Relaxed point defects in In2Ti2O7 (C2/m)

Each is one defect in a periodic cell, named by the atoms that it adds and removes. Nearby atoms may have rearranged, and its site needn't be the most stable one. Unless it was free, the lattice is the bulk crystal's, which may come from another functional.

Co in place of one In atom (CoIn11O42Ti12, atomic moments summing to 3.9 μB), loosely relaxed in r2SCAN:
66
Lattice="1.9456 0 -10.2335 0.9728 -9.0644 -5.1168 -9.7398 -4.5322 -0.0071" pbc="T T T"
O -5.659 -12 -14.368
O -2.275 -10.585 -14.335
O -0.13 -9.058 -13.946
Ti -2.326 -9.05 -13.318
O -4.054 -9.049 -12.813
Ti -5.787 -9.079 -12.31
Ti 0.701 -9.075 -12.259
O -1.495 -9.065 -11.622
O 1.759 -4.542 -11.639
O -5.844 -10.611 -11.302
O -5.865 -7.527 -11.31
O 0.628 -7.514 -11.294
O -2.62 -6.064 -11.274
In -4.57 -6.223 -10.251
In -4.536 -11.879 -10.231
In -7.793 -10.778 -10.24
In -1.32 -7.357 -10.225
In 1.944 -2.826 -10.236
In -1.287 -1.702 -10.229
O -6.48 -12.051 -9.179
O -3.225 -10.607 -9.153
O -3.296 -7.53 -9.168
O 0.002 -6.088 -9.166
O -6.505 -6.031 -9.208
O 0.017 -3.002 -9.168
O -4.401 -4.465 -8.864
O -7.597 -9.074 -8.837
O -1.114 -9.034 -8.813
Ti -3.321 -9.062 -8.16
Ti -0.063 -4.554 -8.165
Ti -6.583 -4.478 -8.229
O -1.809 -4.526 -7.706
O -5.034 -9.177 -7.583
O -8.278 -4.547 -7.634
Ti -3.532 -4.505 -7.178
Ti -6.792 -9.102 -7.139
Ti -0.236 -9.015 -7.132
O -2.421 -9.003 -6.497
O 0.764 -4.603 -6.472
O -5.706 -4.505 -6.545
O -6.832 -7.526 -6.212
O -3.574 -6.062 -6.193
O -3.565 -2.979 -6.163
O -0.339 -1.564 -6.157
O -6.953 -10.615 -6.098
O -0.188 -7.473 -6.115
In -5.543 -11.86 -5.157
In -5.515 -6.242 -5.152
Co -8.765 -10.797 -5.114
In -8.761 -7.403 -5.125
In -2.237 -7.325 -5.112
In -2.261 -1.698 -5.084
O -0.844 -6.077 -4.152
O -4.19 -7.498 -4.064
O -7.442 -6.104 -4.082
O -0.95 -2.991 -4.027
O -8.562 -9.137 -3.768
O -5.325 -4.538 -3.738
Ti -7.518 -4.551 -3.099
Ti -0.991 -4.567 -3.103
O -2.739 -4.635 -2.62
O 0.488 -0.038 -2.608
Ti -4.457 -4.54 -2.066
O -6.689 -4.514 -1.412
O -4.525 -2.988 -1.087
O -1.298 -1.507 -1.037

Co in place of one In atom (CoIn11O42Ti12, charge +2, atomic moments summing to 1.9 μB), loosely relaxed in r2SCAN:
66
Lattice="1.9456 0 -10.2335 0.9728 -9.0644 -5.1168 -9.7398 -4.5322 -0.0071" pbc="T T T"
O -2.212 -10.554 -14.402
O -6.21 -11.872 -14.312
O -0.1 -9.013 -13.949
Ti -2.302 -9.041 -13.344
O -4.043 -9.078 -12.852
Ti -5.749 -9.091 -12.298
Ti 0.673 -9.088 -12.241
O -1.484 -9.067 -11.637
O 1.776 -4.534 -11.632
O -5.828 -10.63 -11.329
O -5.838 -7.562 -11.264
O 0.643 -7.534 -11.273
O -2.616 -6.055 -11.246
In -4.567 -6.189 -10.252
In -4.519 -11.873 -10.21
In -7.786 -10.787 -10.231
In -7.771 -7.376 -10.203
In -1.33 -7.367 -10.22
In -1.207 -1.68 -10.228
O -6.45 -12.032 -9.167
O -3.218 -10.569 -9.166
O -0.005 -6.08 -9.173
O -6.496 -6.003 -9.184
O 0.048 -3.037 -9.161
O -3.343 -7.522 -9.122
O -4.554 -4.274 -8.895
O -7.588 -9.109 -8.758
O -1.106 -9.025 -8.802
Ti -0.104 -4.585 -8.16
Ti -6.616 -4.478 -8.209
Ti -3.311 -9.057 -8.133
O -1.875 -4.526 -7.824
O -8.278 -4.626 -7.588
O -5.003 -9.338 -7.424
Ti -3.575 -4.469 -7.214
Ti -6.761 -9.189 -7.087
Ti -0.187 -8.983 -7.139
O -5.74 -4.517 -6.565
O -2.349 -8.958 -6.496
O 0.644 -4.741 -6.346
O -6.866 -7.596 -6.219
O -0.118 -7.355 -6.166
O -3.599 -6.037 -6.236
O -0.375 -1.621 -6.186
O -3.559 -3.003 -6.143
O -7.062 -10.698 -5.964
In -5.376 -11.813 -5.303
In -5.523 -6.264 -5.177
In -2.26 -7.29 -5.138
Co 0.875 -6.177 -5.085
In 0.972 -2.848 -5.121
In -2.26 -1.696 -5.07
O -0.79 -6.036 -4.253
O -4.183 -7.483 -4.077
O -7.429 -6.116 -4.097
O -0.918 -2.949 -3.954
O -8.548 -9.189 -3.82
O -5.312 -4.551 -3.754
Ti -7.485 -4.551 -3.121
Ti -0.96 -4.538 -3.088
O -2.702 -4.777 -2.712
O -9.225 -4.558 -2.641
Ti -4.404 -4.58 -2.103
O -6.652 -4.495 -1.431
O -4.395 -2.999 -1.158
O -1.218 -1.441 -0.988

Co in place of one In atom (CoIn11O42Ti12, charge +4, atomic moments summing to 1.9 μB), loosely relaxed in r2SCAN:
66
Lattice="1.9456 0 -10.2335 0.9728 -9.0644 -5.1168 -9.7398 -4.5322 -0.0071" pbc="T T T"
O -2.194 -10.573 -14.377
O -6.16 -11.861 -14.297
O -0.154 -9.002 -13.942
Ti -2.326 -9.062 -13.311
O -4.077 -9.154 -12.843
Ti -5.792 -9.138 -12.31
Ti 0.666 -9.066 -12.241
O 1.774 -4.546 -11.675
O -1.503 -9.066 -11.618
O -5.858 -10.655 -11.323
O -5.841 -7.586 -11.287
O 0.628 -7.515 -11.279
O -2.615 -6.043 -11.231
In -4.561 -6.203 -10.252
In -4.528 -11.86 -10.188
In -7.796 -10.794 -10.221
In -7.765 -7.393 -10.22
In -1.331 -7.362 -10.217
In -1.207 -1.667 -10.227
O -6.485 -6.03 -9.189
O 0.054 -3.032 -9.171
O -6.457 -12.017 -9.132
O -3.22 -10.55 -9.144
O -3.332 -7.525 -9.112
O 0 -6.101 -9.128
O -4.564 -4.273 -8.885
O -7.567 -9.096 -8.78
O -1.087 -9.049 -8.801
Ti -0.099 -4.579 -8.158
Ti -6.591 -4.499 -8.21
Ti -3.304 -9.04 -8.106
O -1.869 -4.522 -7.792
O 1.437 -0.022 -7.676
O -4.979 -9.306 -7.368
Ti -0.214 -9.02 -7.156
Ti -3.586 -4.459 -7.205
Ti -6.757 -9.146 -7.095
O -5.766 -4.518 -6.552
O -2.268 -8.86 -6.469
O 0.71 -4.714 -6.379
O -6.889 -7.553 -6.245
O 0.19 -7.293 -6.237
O -3.642 -6.023 -6.213
O -0.371 -1.593 -6.187
O -3.588 -2.991 -6.141
O -7.01 -10.649 -5.907
In -5.335 -11.825 -5.304
In -5.576 -6.245 -5.166
Co 0.957 -6.184 -5.137
In 0.955 -2.847 -5.128
In -2.27 -1.704 -5.077
In -2.4 -7.263 -5.039
O -0.795 -6.093 -4.353
O -7.471 -6.119 -4.068
O -4.282 -7.489 -4.03
O -0.939 -3.001 -3.989
O -8.566 -9.247 -3.86
O -5.34 -4.548 -3.742
Ti -0.979 -4.602 -3.145
Ti -7.473 -4.543 -3.105
O -2.715 -4.864 -2.774
O -9.225 -4.523 -2.594
Ti -4.395 -4.585 -2.106
O -6.639 -4.496 -1.416
O -4.363 -2.987 -1.178
O -1.227 -1.474 -1.031

Co in place of one In atom (CoIn11O42Ti12, charge -2, atomic moments summing to 2.1 μB), loosely relaxed in r2SCAN:
66
Lattice="1.9456 0 -10.2335 0.9728 -9.0644 -5.1168 -9.7398 -4.5322 -0.0071" pbc="T T T"
O -5.545 -12.001 -14.273
O -2.284 -10.603 -14.317
O -0.138 -9.076 -13.954
Ti -2.314 -9.056 -13.315
O -4.044 -9.04 -12.796
Ti -5.787 -9.07 -12.31
Ti 0.705 -9.059 -12.264
O -1.488 -9.061 -11.617
O 1.758 -4.541 -11.619
O -5.848 -10.621 -11.307
O -5.867 -7.514 -11.315
O 0.625 -7.493 -11.299
O -2.619 -6.073 -11.277
In -4.539 -11.889 -10.246
In -7.791 -10.769 -10.241
In -1.315 -7.354 -10.222
In -4.57 -6.233 -10.246
In 1.94 -2.82 -10.238
In -1.299 -1.712 -10.233
O -6.476 -12.045 -9.189
O -3.233 -10.629 -9.163
O -3.287 -7.53 -9.178
O 0.012 -6.106 -9.161
O -6.503 -6.037 -9.215
O 0.013 -2.996 -9.174
O -7.601 -9.072 -8.858
O -4.367 -4.517 -8.864
O -1.135 -9.046 -8.84
Ti -3.325 -9.071 -8.176
Ti -6.562 -4.474 -8.216
Ti -0.049 -4.549 -8.167
O -5.046 -9.143 -7.658
O -1.8 -4.535 -7.707
O -8.274 -4.54 -7.62
Ti -3.523 -4.518 -7.175
Ti -6.797 -9.117 -7.141
Ti -0.258 -9.012 -7.148
O -2.469 -9.051 -6.496
O -5.683 -4.524 -6.518
O 0.783 -4.503 -6.514
O -6.891 -10.66 -6.199
O -6.794 -7.551 -6.168
O -0.292 -7.48 -6.199
O -3.561 -6.074 -6.186
O -3.565 -2.967 -6.188
O -0.333 -1.534 -6.136
In -5.57 -11.873 -5.132
Co -8.767 -10.769 -5.119
In -8.757 -7.39 -5.121
In -2.217 -7.342 -5.126
In -5.499 -6.247 -5.139
In -2.264 -1.704 -5.094
O -4.177 -7.503 -4.059
O -7.434 -6.084 -4.088
O -0.915 -6.112 -4.058
O -0.977 -3.009 -4.058
O -8.575 -9.045 -3.723
O -5.318 -4.533 -3.739
Ti -0.996 -4.581 -3.097
Ti -7.523 -4.538 -3.093
O -2.746 -4.582 -2.563
O 0.483 -0.038 -2.625
Ti -4.47 -4.531 -2.056
O -6.688 -4.532 -1.405
O -4.554 -2.986 -1.07
O -1.311 -1.51 -1.035

Co in place of one In atom (CoIn11O42Ti12, charge -1, atomic moments summing to 3 μB), loosely relaxed in r2SCAN:
66
Lattice="1.9456 0 -10.2335 0.9728 -9.0644 -5.1168 -9.7398 -4.5322 -0.0071" pbc="T T T"
O -5.579 -11.992 -14.296
O -2.289 -10.591 -14.32
O -0.132 -9.078 -13.946
Ti -2.326 -9.05 -13.315
O -4.045 -9.029 -12.792
Ti -5.79 -9.068 -12.304
Ti 0.71 -9.067 -12.263
O -1.489 -9.065 -11.624
O 1.76 -4.544 -11.623
O -5.844 -10.614 -11.301
O -5.867 -7.514 -11.307
O 0.627 -7.509 -11.291
O -2.612 -6.067 -11.283
In -4.538 -11.886 -10.241
In -7.791 -10.774 -10.24
In -1.313 -7.353 -10.223
In -4.568 -6.227 -10.248
In 1.941 -2.822 -10.234
In -1.303 -1.712 -10.233
O -6.48 -12.062 -9.194
O -3.231 -10.616 -9.165
O -3.28 -7.522 -9.177
O 0.01 -6.093 -9.16
O -6.507 -6.021 -9.219
O 0.008 -2.992 -9.164
O -4.371 -4.495 -8.861
O -7.603 -9.072 -8.848
O -1.127 -9.04 -8.832
Ti -3.326 -9.066 -8.176
Ti -6.567 -4.463 -8.222
Ti -0.05 -4.545 -8.162
O -1.8 -4.532 -7.702
O -5.042 -9.131 -7.649
O -8.273 -4.536 -7.626
Ti -3.521 -4.518 -7.176
Ti -6.796 -9.124 -7.141
Ti -0.251 -9.03 -7.144
O -2.463 -9.039 -6.502
O -5.687 -4.513 -6.53
O 0.779 -4.543 -6.499
O -6.912 -10.666 -6.208
O -6.806 -7.558 -6.169
O -0.254 -7.515 -6.16
O -3.566 -6.076 -6.197
O -3.559 -2.978 -6.174
O -0.327 -1.545 -6.149
In -5.575 -11.862 -5.144
In -8.754 -7.398 -5.118
In -2.22 -7.343 -5.123
In -5.505 -6.249 -5.147
Co 0.948 -6.247 -5.111
In -2.258 -1.7 -5.091
O -4.178 -7.501 -4.063
O -7.433 -6.092 -4.084
O -0.914 -6.083 -4.093
O -0.961 -2.999 -4.053
O -8.568 -9.073 -3.722
O -5.311 -4.538 -3.739
Ti -0.991 -4.571 -3.099
Ti -7.526 -4.549 -3.093
O -2.738 -4.56 -2.563
O 0.483 -0.058 -2.622
Ti -4.462 -4.53 -2.058
O -6.69 -4.53 -1.412
O -4.559 -2.984 -1.071
O -1.316 -1.526 -1.041

Co in place of one In atom (CoIn11O42Ti12, charge +1, atomic moments summing to 4.8 μB), relaxed in r2SCAN:
66
Lattice="1.9456 0 -10.2335 0.9728 -9.0644 -5.1168 -9.7398 -4.5322 -0.0071" pbc="T T T"
O -5.769 -11.958 -14.363
O -2.259 -10.578 -14.351
O -0.124 -9.045 -13.95
Ti -2.331 -9.053 -13.316
O -4.063 -9.071 -12.827
Ti -5.785 -9.089 -12.306
Ti 0.69 -9.077 -12.252
O -1.497 -9.066 -11.623
O 1.755 -4.543 -11.644
O -5.848 -10.624 -11.313
O -5.858 -7.542 -11.294
O 0.623 -7.512 -11.295
O -2.62 -6.052 -11.259
In -4.535 -11.872 -10.216
In -7.789 -7.369 -10.244
In -1.322 -7.354 -10.227
In 1.944 -6.252 -10.231
In -4.568 -6.215 -10.25
In -1.27 -1.69 -10.23
O -6.476 -12.046 -9.173
O -3.223 -10.587 -9.152
O -3.299 -7.525 -9.152
O -6.51 -6.024 -9.201
O 0.027 -3.009 -9.184
O 0.006 -6.099 -9.148
O -4.45 -4.415 -8.868
O -7.581 -9.076 -8.832
O -1.103 -9.041 -8.813
Ti -0.075 -4.555 -8.172
Ti -6.592 -4.495 -8.209
Ti -3.317 -9.052 -8.144
O -1.824 -4.521 -7.73
O -8.281 -4.556 -7.625
O -5.019 -9.197 -7.527
Ti -0.227 -9.024 -7.15
Ti -3.543 -4.495 -7.184
Ti -6.789 -9.102 -7.138
O -2.37 -8.957 -6.49
O 0.767 -4.627 -6.472
O -5.722 -4.512 -6.544
O -6.846 -7.527 -6.221
O -3.586 -6.052 -6.195
O -3.575 -2.985 -6.157
O -0.351 -1.577 -6.165
O -6.968 -10.627 -6.066
O -0.093 -7.424 -6.116
In -5.49 -11.851 -5.192
Co -8.762 -10.829 -5.12
In -2.277 -7.305 -5.088
In -5.527 -6.245 -5.148
In 0.971 -2.872 -5.122
In -2.265 -1.704 -5.085
O -0.827 -6.091 -4.18
O -4.207 -7.492 -4.05
O -7.45 -6.117 -4.075
O -0.945 -2.994 -4.017
O -8.571 -9.175 -3.782
O -5.335 -4.541 -3.736
Ti -7.508 -4.552 -3.104
Ti -0.988 -4.571 -3.104
O -2.737 -4.683 -2.658
O 0.491 -0.024 -2.612
Ti -4.443 -4.546 -2.075
O -6.69 -4.505 -1.409
O -4.489 -2.981 -1.113
O -1.277 -1.494 -1.047

Co in place of one In atom (CoIn11O42Ti12, charge +3, atomic moments summing to 2.7 μB), loosely relaxed in r2SCAN:
66
Lattice="1.9456 0 -10.2335 0.9728 -9.0644 -5.1168 -9.7398 -4.5322 -0.0071" pbc="T T T"
O -2.189 -10.565 -14.396
O -6.165 -11.864 -14.292
O -0.133 -8.995 -13.944
Ti -2.341 -9.068 -13.316
O -4.081 -9.161 -12.857
Ti -5.78 -9.122 -12.299
Ti 0.663 -9.072 -12.242
O 1.758 -4.553 -11.683
O -1.506 -9.067 -11.623
O -5.856 -10.642 -11.313
O -5.837 -7.583 -11.276
O 0.63 -7.527 -11.269
O -2.616 -6.043 -11.23
In -4.568 -6.207 -10.255
In -4.529 -11.857 -10.192
In -7.761 -7.399 -10.226
In -1.332 -7.364 -10.219
In 1.943 -6.255 -10.217
In -1.203 -1.669 -10.217
O -6.497 -6.016 -9.195
O 0.058 -3.033 -9.179
O -6.461 -12.019 -9.137
O -3.22 -10.55 -9.145
O -3.331 -7.531 -9.115
O -0.005 -6.089 -9.143
O -4.55 -4.283 -8.884
O -7.555 -9.102 -8.774
O -1.082 -9.05 -8.802
Ti -0.109 -4.568 -8.165
Ti -6.595 -4.493 -8.212
Ti -3.307 -9.043 -8.108
O -1.867 -4.523 -7.777
O 1.444 -0.034 -7.647
O -4.981 -9.305 -7.364
Ti -0.214 -9.021 -7.152
Ti -3.584 -4.467 -7.199
Ti -6.759 -9.147 -7.091
O -5.761 -4.511 -6.555
O -2.271 -8.861 -6.473
O 0.715 -4.714 -6.383
O -6.888 -7.551 -6.243
O 0.187 -7.295 -6.233
O -3.646 -6.033 -6.212
O -0.374 -1.602 -6.192
O -3.586 -2.996 -6.136
O -7.01 -10.655 -5.905
In -5.327 -11.827 -5.294
In -5.572 -6.245 -5.166
Co 0.955 -6.181 -5.134
In 0.954 -2.845 -5.128
In -2.272 -1.707 -5.08
In -2.404 -7.266 -5.04
O -0.797 -6.088 -4.358
O -7.476 -6.108 -4.076
O -4.283 -7.491 -4.029
O -0.937 -2.992 -3.984
O -8.569 -9.244 -3.857
O -5.338 -4.546 -3.744
Ti -0.979 -4.596 -3.144
Ti -7.474 -4.539 -3.106
O -2.718 -4.866 -2.785
O -9.225 -4.524 -2.591
Ti -4.395 -4.589 -2.108
O -6.639 -4.489 -1.418
O -4.354 -2.998 -1.178
O -1.226 -1.469 -1.029

F in place of one O atom (FIn12O41Ti12, atomic moments summing to 0.9 μB), loosely relaxed in r2SCAN:
66
Lattice="1.9456 0 -10.2335 0.9728 -9.0644 -5.1168 -9.7398 -4.5322 -0.0071" pbc="T T T"
O -5.518 -12.053 -14.314
O -2.263 -10.599 -14.313
O -0.094 -9.079 -13.993
Ti -2.335 -9.059 -13.318
O -4.04 -9.064 -12.756
Ti -5.787 -9.078 -12.289
Ti 0.575 -9.04 -12.25
O -1.436 -9.068 -11.641
O 1.77 -4.544 -11.628
O -5.852 -10.617 -11.291
O -5.865 -7.515 -11.32
O 0.665 -7.488 -11.296
O -2.61 -6.109 -11.314
In -4.549 -6.262 -10.262
In 1.938 -2.826 -10.263
In -1.298 -1.714 -10.255
In -4.539 -11.881 -10.225
In -7.776 -10.769 -10.216
In -1.29 -7.332 -10.217
O -6.467 -12.044 -9.157
O -3.23 -10.598 -9.18
O -3.229 -7.485 -9.164
O -6.502 -6.107 -9.186
O 0.028 -6.078 -9.163
O 0.016 -2.976 -9.185
O -7.606 -9.051 -8.853
O -1.108 -9.054 -8.856
O -4.403 -4.526 -8.839
Ti -3.304 -9.049 -8.196
Ti -6.409 -4.555 -8.231
Ti -0.053 -4.517 -8.191
O -5.031 -9.042 -7.693
F -8.273 -4.531 -7.683
O -1.8 -4.534 -7.729
Ti -0.265 -9.059 -7.176
Ti -6.759 -9.037 -7.179
Ti -3.504 -4.538 -7.159
O -2.464 -9.063 -6.521
O -5.737 -4.516 -6.487
O 0.775 -4.52 -6.507
O -6.831 -10.585 -6.197
O -6.83 -7.491 -6.192
O -0.337 -7.51 -6.198
O -3.579 -6.079 -6.174
O -3.571 -2.998 -6.164
O -0.318 -1.54 -6.165
In -5.524 -11.866 -5.147
In -8.763 -10.774 -5.139
In -8.76 -7.353 -5.114
In -2.265 -7.362 -5.13
In -5.517 -6.235 -5.115
In -2.259 -1.727 -5.098
O -4.203 -7.519 -4.072
O -0.953 -6.101 -4.057
O -7.443 -6.088 -4.046
O -0.952 -3.008 -4.049
O -8.559 -9.074 -3.74
O -5.32 -4.532 -3.724
Ti -1.025 -4.556 -3.069
Ti -7.518 -4.537 -3.071
O -2.752 -4.554 -2.554
O -9.249 -4.534 -2.571
Ti -4.48 -4.545 -2.049
O -6.676 -4.539 -1.39
O -4.553 -2.994 -1.068
O -1.317 -1.555 -1.093

F in place of one O atom (FIn12O41Ti12, charge -1), relaxed in r2SCAN:
66
Lattice="1.9456 0 -10.2335 0.9728 -9.0644 -5.1168 -9.7398 -4.5322 -0.0071" pbc="T T T"
O -2.207 -10.585 -14.276
O -0.103 -9.043 -13.968
F -4.704 -11.612 -13.415
Ti -2.335 -9.037 -13.309
O -7.273 -13.444 -12.794
O -4.047 -8.932 -12.761
Ti -5.791 -9.058 -12.283
Ti 0.73 -9.057 -12.286
O -1.475 -9.088 -11.642
O 1.72 -4.544 -11.622
O -5.92 -7.488 -11.309
O 0.618 -7.525 -11.285
O -2.614 -6.103 -11.333
O -5.852 -10.53 -11.199
In -4.561 -11.912 -10.276
In -4.573 -6.252 -10.283
In -1.323 -7.374 -10.241
In 1.929 -6.239 -10.228
In 1.922 -2.82 -10.217
In -1.27 -1.711 -10.219
O -6.51 -12.097 -9.215
O -3.247 -10.654 -9.196
O -3.278 -7.554 -9.223
O -0.018 -6.087 -9.196
O -6.544 -5.954 -9.228
O 0.019 -2.989 -9.129
O -1.135 -9.104 -8.89
O -4.37 -4.566 -8.919
O -7.628 -9.088 -8.834
Ti -6.548 -4.39 -8.272
Ti -3.372 -9.106 -8.221
Ti -0.056 -4.569 -8.161
O -5.095 -9.106 -7.745
O 1.433 -9.044 -7.68
O -1.812 -4.536 -7.697
Ti -0.318 -9.055 -7.208
Ti -3.538 -4.548 -7.205
Ti -6.813 -9.147 -7.119
O -5.749 -4.545 -6.551
O -2.543 -9.121 -6.539
O 0.812 -4.61 -6.522
O -0.534 -7.449 -6.401
O -3.641 -6.104 -6.254
O -6.823 -7.582 -6.161
O -3.569 -3.039 -6.168
O -0.286 -1.555 -6.197
O -6.739 -10.657 -6.099
In -2.321 -7.364 -5.185
In -5.557 -6.245 -5.151
In -5.415 -11.891 -5.109
In 0.968 -2.928 -5.122
In -2.259 -1.743 -5.145
In -8.725 -11.245 -4.957
O -4.214 -7.509 -4.093
O -7.491 -6.118 -4.069
O -1.052 -6.131 -4.054
O -0.966 -3.036 -4.107
O -5.339 -4.556 -3.754
O -8.608 -9.139 -3.691
Ti -7.558 -4.561 -3.09
Ti -1.015 -4.591 -3.106
O -2.762 -4.514 -2.583
Ti -4.475 -4.549 -2.078
O -6.678 -4.528 -1.428
O -4.504 -3.023 -1.04
O -1.324 -1.516 -1.038

F in place of one O atom (FIn12O41Ti12, charge -3), loosely relaxed in r2SCAN:
66
Lattice="1.9456 0 -10.2335 0.9728 -9.0644 -5.1168 -9.7398 -4.5322 -0.0071" pbc="T T T"
O -2.317 -10.543 -14.324
O -0.098 -9.11 -13.981
Ti -2.338 -9.044 -13.295
O -7.236 -13.414 -12.841
F -4.933 -11.506 -12.783
O -4.044 -8.866 -12.72
Ti 0.817 -9.049 -12.311
Ti -5.777 -9.022 -12.221
O -1.466 -9.112 -11.637
O 1.697 -4.541 -11.601
O -5.963 -7.391 -11.394
O 0.623 -7.491 -11.326
O -2.576 -6.073 -11.317
O -5.792 -10.205 -10.824
In -4.579 -11.906 -10.42
In -1.298 -7.377 -10.276
In -4.567 -6.248 -10.294
In -1.362 -1.735 -10.25
In 1.923 -6.221 -10.213
In 1.904 -2.77 -10.241
O -6.559 -12.237 -9.423
O -3.263 -7.594 -9.304
O -6.558 -5.887 -9.315
O -3.239 -10.685 -9.215
O 0 -6.112 -9.165
O -0.04 -2.982 -9.161
O -1.12 -9.097 -8.9
O -7.676 -9.009 -8.869
O -4.286 -4.712 -8.797
Ti -6.426 -4.281 -8.353
Ti -3.356 -9.125 -8.267
Ti -0.048 -4.553 -8.165
O -5.069 -9.026 -7.797
O -1.77 -4.588 -7.654
Ti -6.802 -9.1 -7.204
Ti -0.31 -9.084 -7.215
Ti -3.503 -4.64 -7.138
O -2.537 -9.129 -6.566
O -5.695 -4.657 -6.557
O -6.832 -10.715 -6.475
O 0.795 -4.574 -6.515
O -0.47 -7.517 -6.323
O -3.58 -6.207 -6.208
O -3.541 -3.057 -6.182
O -0.23 -1.535 -6.166
O -6.793 -7.647 -6.063
In -2.244 -1.75 -5.163
In -5.642 -11.93 -5.111
In -8.758 -7.472 -5.106
In -2.272 -7.425 -5.135
In -5.524 -6.266 -5.137
In -8.672 -11.151 -4.958
O -0.96 -3.031 -4.103
O -4.176 -7.49 -4.028
O -7.463 -6.183 -4.03
O -1.058 -6.127 -4.03
O -5.326 -4.525 -3.806
O -8.611 -9.136 -3.646
Ti -7.549 -4.598 -3.145
Ti -1.031 -4.581 -3.085
O -2.781 -4.478 -2.582
O 0.467 -0.023 -2.566
Ti -4.522 -4.522 -2.095
O -6.631 -4.624 -1.529
O -4.617 -3.006 -1.054
O -1.383 -1.568 -1.094

F in place of one O atom (FIn12O41Ti12, charge -2, atomic moments summing to 0.9 μB), loosely relaxed in r2SCAN:
66
Lattice="1.9456 0 -10.2335 0.9728 -9.0644 -5.1168 -9.7398 -4.5322 -0.0071" pbc="T T T"
O -2.334 -10.573 -14.332
O -0.138 -9.105 -13.984
Ti -2.341 -9.051 -13.31
F -4.909 -11.538 -12.872
O -7.284 -13.429 -12.835
O -4.038 -8.887 -12.73
Ti 0.768 -9.051 -12.302
Ti -5.776 -9.031 -12.239
O -1.476 -9.107 -11.646
O 1.71 -4.549 -11.618
O -5.952 -7.41 -11.394
O 0.606 -7.489 -11.316
O -2.604 -6.082 -11.331
O -5.804 -10.257 -10.88
In -4.578 -11.907 -10.4
In -1.308 -7.366 -10.27
In -4.58 -6.247 -10.283
In 1.918 -6.225 -10.216
In 1.915 -2.785 -10.232
In -1.338 -1.731 -10.243
O -6.56 -12.219 -9.38
O -3.259 -7.557 -9.266
O -6.529 -5.953 -9.259
O -3.239 -10.674 -9.215
O -0.006 -6.101 -9.164
O -0.025 -2.989 -9.155
O -1.127 -9.091 -8.892
O -7.665 -9.031 -8.852
O -4.319 -4.558 -8.885
Ti -3.349 -9.113 -8.263
Ti -6.485 -4.327 -8.302
Ti -0.051 -4.555 -8.16
O -5.074 -9.013 -7.802
O -1.793 -4.569 -7.681
Ti -6.788 -9.102 -7.19
Ti -0.31 -9.079 -7.208
Ti -3.527 -4.589 -7.177
O -2.539 -9.127 -6.566
O -5.696 -4.648 -6.533
O 0.807 -4.601 -6.512
O -6.738 -10.709 -6.386
O -0.46 -7.514 -6.307
O -3.581 -6.157 -6.234
O -3.54 -3.053 -6.179
O -0.256 -1.546 -6.164
O -6.799 -7.634 -6.086
In -2.286 -7.403 -5.155
In -2.243 -1.748 -5.154
In -5.565 -11.918 -5.139
In -8.764 -7.472 -5.112
In -5.527 -6.261 -5.141
In -8.648 -11.165 -4.973
O -4.188 -7.5 -4.055
O -0.965 -3.052 -4.101
O -7.47 -6.167 -4.033
O -1.017 -6.153 -4.043
O -5.338 -4.531 -3.775
O -8.597 -9.149 -3.669
Ti -7.553 -4.593 -3.128
Ti -1.018 -4.605 -3.097
O -2.769 -4.52 -2.59
O 0.466 -0.017 -2.557
Ti -4.501 -4.536 -2.094
O -6.661 -4.571 -1.472
O -4.58 -3.017 -1.052
O -1.364 -1.557 -1.078
